Relaxed structures from a DFT study of C2H4 adsorbed on Ru(0001), with a full layer of H in fcc hollows

They can include metastable forms and reference structures, such as a clean host or a free molecule. Learned potentials proposed many of the starting structures, and made any amorphous part.

A slab (C2H20Ru64), relaxed in r2SCAN+rVV10 with the first 32 atoms held:
86
Lattice="10.788 0 0 -5.394 9.3427 0 0 0 28" pbc="T T F"
Ru 0 1.557 5
Ru 2.697 1.557 5
Ru 5.394 1.557 5
Ru 8.091 1.557 5
Ru -1.349 3.893 5
Ru 1.349 3.893 5
Ru 4.045 3.893 5
Ru 6.743 3.893 5
Ru -2.697 6.229 5
Ru 0 6.229 5
Ru 2.697 6.229 5
Ru 5.394 6.229 5
Ru -4.045 8.564 5
Ru -1.349 8.564 5
Ru 1.349 8.564 5
Ru 4.045 8.564 5
Ru 1.349 0.779 7.126
Ru 4.045 0.779 7.126
Ru 6.743 0.779 7.126
Ru 9.44 0.779 7.126
Ru 0 3.114 7.126
Ru 2.697 3.114 7.126
Ru 5.394 3.114 7.126
Ru 8.091 3.114 7.126
Ru -1.349 5.45 7.126
Ru 1.349 5.45 7.126
Ru 4.045 5.45 7.126
Ru 6.743 5.45 7.126
Ru -2.697 7.786 7.126
Ru 0 7.786 7.126
Ru 2.697 7.786 7.126
Ru 5.394 7.786 7.126
Ru 0.006 1.554 9.234
Ru 2.701 1.554 9.235
Ru 5.399 1.555 9.231
Ru 8.096 1.555 9.231
Ru -1.344 3.89 9.231
Ru 1.354 3.891 9.233
Ru 4.051 3.89 9.23
Ru 6.748 3.89 9.235
Ru -2.693 6.226 9.231
Ru 0.005 6.226 9.232
Ru 2.702 6.226 9.232
Ru 5.4 6.225 9.23
Ru -4.04 8.563 9.235
Ru -1.343 8.561 9.233
Ru 1.354 8.562 9.232
Ru 4.05 8.561 9.233
Ru 1.356 0.774 11.338
Ru 4.053 0.774 11.337
Ru 6.75 0.775 11.336
Ru 9.447 0.774 11.337
Ru 0.008 3.11 11.337
Ru 2.705 3.11 11.337
Ru 5.401 3.11 11.337
Ru 8.1 3.109 11.337
Ru -1.342 5.446 11.336
Ru 1.356 5.446 11.337
Ru 4.054 5.446 11.336
Ru 6.75 5.447 11.337
Ru -2.689 7.781 11.337
Ru 0.008 7.781 11.337
Ru 2.704 7.781 11.337
Ru 5.402 7.781 11.337
H -1.333 2.327 12.377
H 4.049 2.327 12.375
H 6.753 2.331 12.373
H 1.363 2.359 12.364
H -2.688 4.665 12.373
H 0.009 4.665 12.373
H 2.708 4.665 12.373
H 5.405 4.665 12.373
H -4.036 7.009 12.376
H -1.338 7.001 12.373
H 1.359 7.002 12.374
H 4.057 7.001 12.373
H -2.665 9.324 12.365
H 0.011 9.337 12.373
H 2.707 9.338 12.373
H 5.382 9.319 12.364
C 1.842 0.531 15.045
H 2.786 1.064 15.007
H 0.627 2.255 15.039
H -0.264 0.639 15.092
C 0.68 1.172 15.062
H -3.498 8.791 15.06

A slab (C2H20Ru64), relaxed in r2SCAN+rVV10 with the first 32 atoms held:
86
Lattice="10.788 0 0 -5.394 9.3427 0 0 0 28" pbc="T T F"
Ru 0 1.557 5
Ru 2.697 1.557 5
Ru 5.394 1.557 5
Ru 8.091 1.557 5
Ru -1.349 3.893 5
Ru 1.349 3.893 5
Ru 4.045 3.893 5
Ru 6.743 3.893 5
Ru -2.697 6.229 5
Ru 0 6.229 5
Ru 2.697 6.229 5
Ru 5.394 6.229 5
Ru -4.045 8.564 5
Ru -1.349 8.564 5
Ru 1.349 8.564 5
Ru 4.045 8.564 5
Ru 1.349 0.779 7.126
Ru 4.045 0.779 7.126
Ru 6.743 0.779 7.126
Ru 9.44 0.779 7.126
Ru 0 3.114 7.126
Ru 2.697 3.114 7.126
Ru 5.394 3.114 7.126
Ru 8.091 3.114 7.126
Ru -1.349 5.45 7.126
Ru 1.349 5.45 7.126
Ru 4.045 5.45 7.126
Ru 6.743 5.45 7.126
Ru -2.697 7.786 7.126
Ru 0 7.786 7.126
Ru 2.697 7.786 7.126
Ru 5.394 7.786 7.126
Ru 0.006 1.554 9.234
Ru 2.701 1.554 9.235
Ru 5.399 1.555 9.231
Ru 8.096 1.555 9.231
Ru -1.344 3.89 9.231
Ru 1.354 3.891 9.233
Ru 4.051 3.89 9.23
Ru 6.747 3.89 9.235
Ru -2.693 6.226 9.231
Ru 0.005 6.226 9.232
Ru 2.702 6.226 9.232
Ru 5.4 6.225 9.23
Ru -4.04 8.563 9.235
Ru -1.343 8.561 9.233
Ru 1.354 8.562 9.232
Ru 4.05 8.561 9.233
Ru 1.356 0.774 11.338
Ru 4.053 0.774 11.338
Ru 6.75 0.775 11.336
Ru 9.447 0.774 11.337
Ru 0.008 3.111 11.337
Ru 2.704 3.11 11.338
Ru 5.401 3.11 11.337
Ru 8.1 3.109 11.337
Ru -1.341 5.446 11.336
Ru 1.356 5.446 11.337
Ru 4.054 5.446 11.336
Ru 6.75 5.447 11.337
Ru -2.69 7.782 11.338
Ru 0.008 7.781 11.337
Ru 2.704 7.781 11.337
Ru 5.402 7.782 11.337
H -1.334 2.327 12.375
H 4.05 2.328 12.375
H 6.753 2.331 12.373
H 1.361 2.358 12.364
H -2.688 4.665 12.373
H 0.009 4.665 12.373
H 2.709 4.665 12.373
H 5.405 4.665 12.373
H -4.036 7.009 12.376
H -1.338 7.001 12.373
H 1.359 7.002 12.374
H 4.057 7.001 12.373
H -2.667 9.325 12.368
H 0.011 9.337 12.373
H 2.707 9.338 12.374
H 5.382 9.32 12.363
H 2.581 1.489 14.929
H 0.195 2.104 14.963
C 1.803 0.744 15.054
C 0.519 1.075 15.073
H 10.528 0.331 15.192
H -3.266 9.057 15.157

A slab (C2H20Ru64), relaxed in r2SCAN+rVV10 with the first 32 atoms held:
86
Lattice="10.788 0 0 -5.394 9.3427 0 0 0 28" pbc="T T F"
Ru 0 1.557 5
Ru 2.697 1.557 5
Ru 5.394 1.557 5
Ru 8.091 1.557 5
Ru -1.349 3.893 5
Ru 1.349 3.893 5
Ru 4.045 3.893 5
Ru 6.743 3.893 5
Ru -2.697 6.229 5
Ru 0 6.229 5
Ru 2.697 6.229 5
Ru 5.394 6.229 5
Ru -4.045 8.564 5
Ru -1.349 8.564 5
Ru 1.349 8.564 5
Ru 4.045 8.564 5
Ru 1.349 0.779 7.126
Ru 4.045 0.779 7.126
Ru 6.743 0.779 7.126
Ru 9.44 0.779 7.126
Ru 0 3.114 7.126
Ru 2.697 3.114 7.126
Ru 5.394 3.114 7.126
Ru 8.091 3.114 7.126
Ru -1.349 5.45 7.126
Ru 1.349 5.45 7.126
Ru 4.045 5.45 7.126
Ru 6.743 5.45 7.126
Ru -2.697 7.786 7.126
Ru 0 7.786 7.126
Ru 2.697 7.786 7.126
Ru 5.394 7.786 7.126
Ru 0.006 1.554 9.235
Ru 2.701 1.554 9.235
Ru 5.399 1.555 9.23
Ru 8.096 1.555 9.23
Ru -1.344 3.89 9.23
Ru 1.353 3.891 9.233
Ru 4.051 3.89 9.23
Ru 6.747 3.89 9.234
Ru -2.693 6.226 9.231
Ru 0.005 6.226 9.232
Ru 2.702 6.226 9.232
Ru 5.4 6.226 9.23
Ru -4.041 8.563 9.234
Ru -1.343 8.562 9.233
Ru 1.354 8.562 9.232
Ru 4.05 8.561 9.233
Ru 1.357 0.774 11.338
Ru 4.053 0.774 11.337
Ru 6.75 0.775 11.336
Ru 9.447 0.775 11.338
Ru 0.008 3.11 11.337
Ru 2.705 3.111 11.337
Ru 5.401 3.11 11.337
Ru 8.1 3.11 11.337
Ru -1.341 5.445 11.336
Ru 1.356 5.446 11.337
Ru 4.054 5.445 11.336
Ru 6.75 5.447 11.337
Ru -2.689 7.782 11.338
Ru 0.008 7.781 11.337
Ru 2.704 7.781 11.337
Ru 5.401 7.782 11.337
H -1.332 2.327 12.377
H 4.05 2.327 12.374
H 6.753 2.331 12.373
H 1.358 2.358 12.363
H -2.688 4.665 12.373
H 0.009 4.666 12.373
H 2.708 4.665 12.373
H 5.405 4.665 12.373
H -4.035 7.007 12.374
H -1.339 7.001 12.373
H 1.359 7.001 12.374
H 4.056 7.001 12.373
H -2.664 9.325 12.368
H 0.011 9.338 12.373
H 2.707 9.338 12.373
H 5.38 9.324 12.365
H 2.751 1.512 14.915
H -3.74 8.647 14.928
C 1.091 0.221 15.066
C 1.681 1.409 15.059
H 0.021 0.117 15.201
H 1.118 2.326 15.189

A slab (C2H20Ru64), relaxed in r2SCAN+rVV10 with the first 32 atoms held:
86
Lattice="10.788 0 0 -5.394 9.3427 0 0 0 28" pbc="T T F"
Ru 0 1.557 5
Ru 2.697 1.557 5
Ru 5.394 1.557 5
Ru 8.091 1.557 5
Ru -1.349 3.893 5
Ru 1.349 3.893 5
Ru 4.045 3.893 5
Ru 6.743 3.893 5
Ru -2.697 6.229 5
Ru 0 6.229 5
Ru 2.697 6.229 5
Ru 5.394 6.229 5
Ru -4.045 8.564 5
Ru -1.349 8.564 5
Ru 1.349 8.564 5
Ru 4.045 8.564 5
Ru 1.349 0.779 7.126
Ru 4.045 0.779 7.126
Ru 6.743 0.779 7.126
Ru 9.44 0.779 7.126
Ru 0 3.114 7.126
Ru 2.697 3.114 7.126
Ru 5.394 3.114 7.126
Ru 8.091 3.114 7.126
Ru -1.349 5.45 7.126
Ru 1.349 5.45 7.126
Ru 4.045 5.45 7.126
Ru 6.743 5.45 7.126
Ru -2.697 7.786 7.126
Ru 0 7.786 7.126
Ru 2.697 7.786 7.126
Ru 5.394 7.786 7.126
Ru 0.005 1.554 9.233
Ru 2.702 1.556 9.235
Ru 5.399 1.554 9.233
Ru 8.096 1.555 9.232
Ru -1.344 3.89 9.23
Ru 1.354 3.89 9.233
Ru 4.049 3.889 9.235
Ru 6.747 3.891 9.231
Ru -2.692 6.226 9.234
Ru 0.005 6.226 9.231
Ru 2.702 6.226 9.233
Ru 5.4 6.225 9.23
Ru -4.04 8.561 9.229
Ru -1.344 8.562 9.231
Ru 1.353 8.561 9.232
Ru 4.051 8.562 9.232
Ru 1.355 0.774 11.337
Ru 4.052 0.775 11.338
Ru 6.75 0.774 11.337
Ru 9.446 0.774 11.337
Ru 0.006 3.11 11.336
Ru 2.705 3.11 11.338
Ru 5.4 3.11 11.338
Ru 8.098 3.111 11.336
Ru -1.34 5.445 11.337
Ru 1.355 5.446 11.337
Ru 4.052 5.445 11.338
Ru 6.749 5.445 11.337
Ru -2.69 7.782 11.337
Ru 0.007 7.781 11.336
Ru 2.704 7.782 11.337
Ru 5.402 7.781 11.336
H 2.706 0.001 12.375
H -1.339 2.33 12.374
H 1.337 2.311 12.36
H 4.073 2.32 12.37
H 6.753 2.331 12.373
H -2.687 4.667 12.373
H 0.014 4.664 12.375
H 2.71 4.692 12.365
H 5.399 4.664 12.375
H -4.035 7.001 12.373
H -1.34 7 12.372
H 1.357 7.001 12.373
H 4.057 7.001 12.372
H -5.383 9.337 12.373
H 0.01 9.336 12.373
H 2.707 9.337 12.374
H 2.928 1.879 14.993
H 0.714 2.966 15.038
C 2.823 2.957 15.05
C 1.632 3.542 15.075
H 3.741 3.534 15.079
H 1.528 4.62 15.124

A slab (C2H20Ru64), relaxed in r2SCAN+rVV10 with the first 32 atoms held:
86
Lattice="10.788 0 0 -5.394 9.3427 0 0 0 28" pbc="T T F"
Ru 0 1.557 5
Ru 2.697 1.557 5
Ru 5.394 1.557 5
Ru 8.091 1.557 5
Ru -1.349 3.893 5
Ru 1.349 3.893 5
Ru 4.045 3.893 5
Ru 6.743 3.893 5
Ru -2.697 6.229 5
Ru 0 6.229 5
Ru 2.697 6.229 5
Ru 5.394 6.229 5
Ru -4.045 8.564 5
Ru -1.349 8.564 5
Ru 1.349 8.564 5
Ru 4.045 8.564 5
Ru 1.349 0.779 7.126
Ru 4.045 0.779 7.126
Ru 6.743 0.779 7.126
Ru 9.44 0.779 7.126
Ru 0 3.114 7.126
Ru 2.697 3.114 7.126
Ru 5.394 3.114 7.126
Ru 8.091 3.114 7.126
Ru -1.349 5.45 7.126
Ru 1.349 5.45 7.126
Ru 4.045 5.45 7.126
Ru 6.743 5.45 7.126
Ru -2.697 7.786 7.126
Ru 0 7.786 7.126
Ru 2.697 7.786 7.126
Ru 5.394 7.786 7.126
Ru 0.021 1.542 9.243
Ru 2.682 1.541 9.245
Ru 5.399 1.555 9.223
Ru 8.094 1.557 9.224
Ru -1.343 3.889 9.227
Ru 1.353 3.879 9.232
Ru 4.049 3.893 9.228
Ru 6.747 3.891 9.22
Ru -2.692 6.232 9.237
Ru 0.008 6.229 9.228
Ru 2.699 6.227 9.234
Ru 5.395 6.229 9.238
Ru -4.041 8.584 9.239
Ru -1.348 8.564 9.234
Ru 1.352 8.559 9.225
Ru 4.057 8.567 9.232
Ru 4.075 0.782 11.319
Ru 6.747 0.778 11.324
Ru 9.418 0.777 11.323
Ru -0.007 3.13 11.318
Ru 2.718 3.127 11.32
Ru 5.404 3.119 11.325
Ru 8.09 3.117 11.329
Ru -1.343 5.439 11.33
Ru 1.355 5.445 11.335
Ru 4.046 5.441 11.342
Ru 6.747 5.444 11.328
Ru -2.68 7.768 11.316
Ru 0.008 7.778 11.335
Ru 2.701 7.779 11.332
Ru 5.384 7.766 11.321
Ru 1.356 0.728 11.901
H 1.352 2.459 12.336
H 8.086 0 12.366
H 4.061 2.326 12.365
H 6.753 2.34 12.365
H 9.434 2.326 12.361
H 0.006 4.673 12.373
H 2.699 4.669 12.379
H 5.408 4.664 12.372
H 8.096 4.661 12.37
H -1.322 6.992 12.368
H 1.355 7.002 12.371
H 4.038 6.991 12.372
H 6.747 6.971 12.35
H -2.503 9.328 12.375
H 0.014 9.333 12.366
H 5.21 9.328 12.373
C -4.037 9.283 14.033
C 1.347 1.333 14.066
H -4.945 8.725 14.222
H -3.122 8.737 14.227
H 0.428 1.865 14.277
H 2.26 1.876 14.28

A slab (C2H20Ru64), relaxed in rev-vdW-DF2 with the first 32 atoms held:
86
Lattice="10.8452 0 0 -5.4226 9.3922 0 0 0 28.1484" pbc="T T F"
Ru 0 1.565 5.027
Ru 2.711 1.565 5.027
Ru 5.423 1.565 5.027
Ru 8.134 1.565 5.027
Ru -1.356 3.914 5.027
Ru 1.356 3.914 5.027
Ru 4.066 3.914 5.027
Ru 6.779 3.914 5.027
Ru -2.711 6.262 5.027
Ru 0 6.262 5.027
Ru 2.711 6.262 5.027
Ru 5.423 6.262 5.027
Ru -4.066 8.609 5.027
Ru -1.356 8.609 5.027
Ru 1.356 8.609 5.027
Ru 4.066 8.609 5.027
Ru 1.356 0.783 7.164
Ru 4.066 0.783 7.164
Ru 6.779 0.783 7.164
Ru 9.49 0.783 7.164
Ru 0 3.131 7.164
Ru 2.711 3.131 7.164
Ru 5.423 3.131 7.164
Ru 8.134 3.131 7.164
Ru -1.356 5.479 7.164
Ru 1.356 5.479 7.164
Ru 4.066 5.479 7.164
Ru 6.779 5.479 7.164
Ru -2.711 7.827 7.164
Ru 0 7.827 7.164
Ru 2.711 7.827 7.164
Ru 5.423 7.827 7.164
Ru 0.006 1.562 9.282
Ru 2.716 1.562 9.282
Ru 5.428 1.563 9.279
Ru 8.139 1.563 9.28
Ru -1.351 3.91 9.28
Ru 1.361 3.911 9.281
Ru 4.073 3.91 9.28
Ru 6.783 3.911 9.282
Ru -2.707 6.258 9.279
Ru 0.005 6.259 9.281
Ru 2.717 6.259 9.281
Ru 5.428 6.258 9.279
Ru -4.062 8.607 9.282
Ru -1.35 8.607 9.281
Ru 1.361 8.607 9.281
Ru 4.072 8.607 9.281
Ru 1.362 0.779 11.395
Ru 4.074 0.778 11.395
Ru 6.785 0.779 11.395
Ru 9.498 0.779 11.396
Ru 0.008 3.126 11.396
Ru 2.718 3.127 11.396
Ru 5.429 3.126 11.396
Ru 8.142 3.126 11.396
Ru -1.349 5.475 11.395
Ru 1.363 5.475 11.396
Ru 4.074 5.475 11.395
Ru 6.785 5.476 11.396
Ru -2.704 7.823 11.395
Ru 0.007 7.823 11.396
Ru 2.718 7.823 11.396
Ru 5.43 7.823 11.396
H -1.342 2.341 12.443
H 4.071 2.34 12.442
H 6.788 2.344 12.441
H 1.367 2.36 12.437
H -2.702 4.691 12.44
H 0.009 4.69 12.44
H 2.721 4.69 12.44
H 5.433 4.69 12.44
H -4.058 7.045 12.442
H -1.346 7.039 12.441
H 1.365 7.039 12.441
H 4.077 7.039 12.44
H -2.685 9.377 12.431
H 0.009 9.387 12.441
H 2.721 9.388 12.44
H 5.418 9.376 12.437
C 2.232 0.388 15.218
C 0.983 0.853 15.237
H 3.094 1.058 15.181
H 0.768 1.923 15.217
H -2.975 8.709 15.232
H 0.122 0.182 15.268

A slab (C2H20Ru64), relaxed in vdW-DF2 with the first 32 atoms held:
86
Lattice="11.1785 0 0 -5.5893 9.6809 0 0 0 29.0136" pbc="T T F"
Ru 0 1.613 5.181
Ru 2.795 1.613 5.181
Ru 5.589 1.613 5.181
Ru 8.384 1.613 5.181
Ru -1.398 4.034 5.181
Ru 1.398 4.034 5.181
Ru 4.191 4.034 5.181
Ru 6.987 4.034 5.181
Ru -2.795 6.455 5.181
Ru 0 6.455 5.181
Ru 2.795 6.455 5.181
Ru 5.589 6.455 5.181
Ru -4.191 8.874 5.181
Ru -1.398 8.874 5.181
Ru 1.398 8.874 5.181
Ru 4.191 8.874 5.181
Ru 1.398 0.807 7.384
Ru 4.191 0.807 7.384
Ru 6.987 0.807 7.384
Ru 9.782 0.807 7.384
Ru 0 3.227 7.384
Ru 2.795 3.227 7.384
Ru 5.589 3.227 7.384
Ru 8.384 3.227 7.384
Ru -1.398 5.647 7.384
Ru 1.398 5.647 7.384
Ru 4.191 5.647 7.384
Ru 6.987 5.647 7.384
Ru -2.795 8.068 7.384
Ru 0 8.068 7.384
Ru 2.795 8.068 7.384
Ru 5.589 8.068 7.384
Ru 0.006 1.61 9.567
Ru 2.8 1.61 9.567
Ru 5.595 1.611 9.565
Ru 8.39 1.611 9.565
Ru -1.392 4.031 9.564
Ru 1.403 4.031 9.566
Ru 4.198 4.03 9.565
Ru 6.992 4.031 9.568
Ru -2.79 6.451 9.565
Ru 0.005 6.451 9.566
Ru 2.8 6.451 9.566
Ru 5.595 6.451 9.564
Ru -4.186 8.872 9.567
Ru -1.392 8.871 9.566
Ru 1.403 8.871 9.566
Ru 4.197 8.871 9.566
Ru 1.404 0.803 11.744
Ru 4.198 0.803 11.747
Ru 6.993 0.804 11.746
Ru 9.788 0.803 11.747
Ru 0.006 3.224 11.747
Ru 2.801 3.224 11.747
Ru 5.594 3.223 11.747
Ru 8.392 3.223 11.747
Ru -1.391 5.644 11.746
Ru 1.404 5.644 11.747
Ru 4.199 5.644 11.746
Ru 6.993 5.645 11.747
Ru -2.788 8.064 11.747
Ru 0.007 8.064 11.747
Ru 2.801 8.064 11.747
Ru 5.596 8.064 11.747
H -1.386 2.414 12.772
H 1.403 2.435 12.761
H 4.193 2.414 12.772
H 6.993 2.418 12.768
H -2.789 4.837 12.768
H 0.006 4.836 12.768
H 2.802 4.837 12.769
H 5.596 4.837 12.768
H -4.186 7.263 12.772
H -1.391 7.257 12.769
H 1.404 7.257 12.77
H 4.199 7.257 12.769
H -2.775 9.668 12.763
H 0.006 9.678 12.769
H 2.801 9.678 12.769
H 5.581 9.668 12.762
H -0.09 1.304 15.629
H 2.239 2.143 15.612
C 0.759 0.634 15.698
C 2.013 1.086 15.689
H 2.863 0.416 15.752
H -5.056 9.257 15.768
